Relaxed crystal structures

Zr4AlC2 (P63/mmc), relaxed in r2SCAN:
{"group": "P6_3/mmc", "cell": {"a": 3.327, "c": 25.373}, "sites": [["Zr", "4f", "1/3", "2/3", 0.0568], ["Zr", "4e", 0, 0, 0.1561], ["Al", "2c", "1/3", "2/3", 0.25], ["C", "4f", "2/3", "1/3", 0.1067]]}

HfZrC (F-43m), relaxed in r2SCAN:
{"group": "F-43m", "cell": {"a": 9.337}, "sites": [["Zr", "16e", 0.1189, 0.1189, 0.1189], ["Hf", "16e", 0.6314, 0.6314, 0.6314], ["C", "16e", 0.8732, 0.8732, 0.8732]]}

ZrTaC (F-43m), relaxed in r2SCAN:
{"group": "F-43m", "cell": {"a": 9.036}, "sites": [["Zr", "16e", 0.1234, 0.1234, 0.1234], ["Ta", "16e", 0.6283, 0.6283, 0.6283], ["C", "16e", 0.8698, 0.8698, 0.8698]]}

ScTaC (F-43m), relaxed in r2SCAN:
{"group": "F-43m", "cell": {"a": 9.012}, "sites": [["Sc", "16e", 0.1194, 0.1194, 0.1194], ["Ta", "16e", 0.63, 0.63, 0.63], ["C", "16e", 0.8696, 0.8696, 0.8696]]}

Zr4CuC2 (P63/mmc), relaxed in r2SCAN:
{"group": "P6_3/mmc", "cell": {"a": 3.336, "c": 24.019}, "sites": [["Zr", "4f", "1/3", "2/3", 0.0595], ["Zr", "4e", 0, 0, 0.1657], ["Cu", "2c", "1/3", "2/3", 0.25], ["C", "4f", "2/3", "1/3", 0.1119]]}

Zr4AgC2 (P63/mmc), relaxed in r2SCAN:
{"group": "P6_3/mmc", "cell": {"a": 3.319, "c": 25.569}, "sites": [["Zr", "4f", "1/3", "2/3", 0.0561], ["Zr", "4e", 0, 0, 0.1551], ["Ag", "2c", "1/3", "2/3", 0.25], ["C", "4f", "2/3", "1/3", 0.1063]]}

ScZrC (F-43m), relaxed in r2SCAN:
{"group": "F-43m", "cell": {"a": 9.422}, "sites": [["Zr", "16e", 0.119, 0.119, 0.119], ["Sc", "16e", 0.6326, 0.6326, 0.6326], ["C", "16e", 0.8773, 0.8773, 0.8773]]}

Zr4InC2 (P63/mmc), relaxed in r2SCAN:
{"group": "P6_3/mmc", "cell": {"a": 3.352, "c": 25.814}, "sites": [["Zr", "4f", "1/3", "2/3", 0.0556], ["Zr", "4e", 0, 0, 0.152], ["In", "2c", "1/3", "2/3", 0.25], ["C", "4f", "2/3", "1/3", 0.1046]]}

Zr4TlC2 (P63/mmc), relaxed in r2SCAN:
{"group": "P6_3/mmc", "cell": {"a": 3.362, "c": 25.775}, "sites": [["Zr", "4f", "1/3", "2/3", 0.0555], ["Zr", "4e", 0, 0, 0.1516], ["Tl", "2c", "1/3", "2/3", 0.25], ["C", "4f", "2/3", "1/3", 0.1047]]}

HfZrC (R3m), relaxed in r2SCAN:
{"group": "R3m", "cell": {"a": 3.311, "c": 15.945}, "sites": [["Zr", "3a", 0, 0, 0.2524], ["Hf", "3a", 0, 0, 0.7423], ["C", "3a", 0, 0, 0.0004]]}
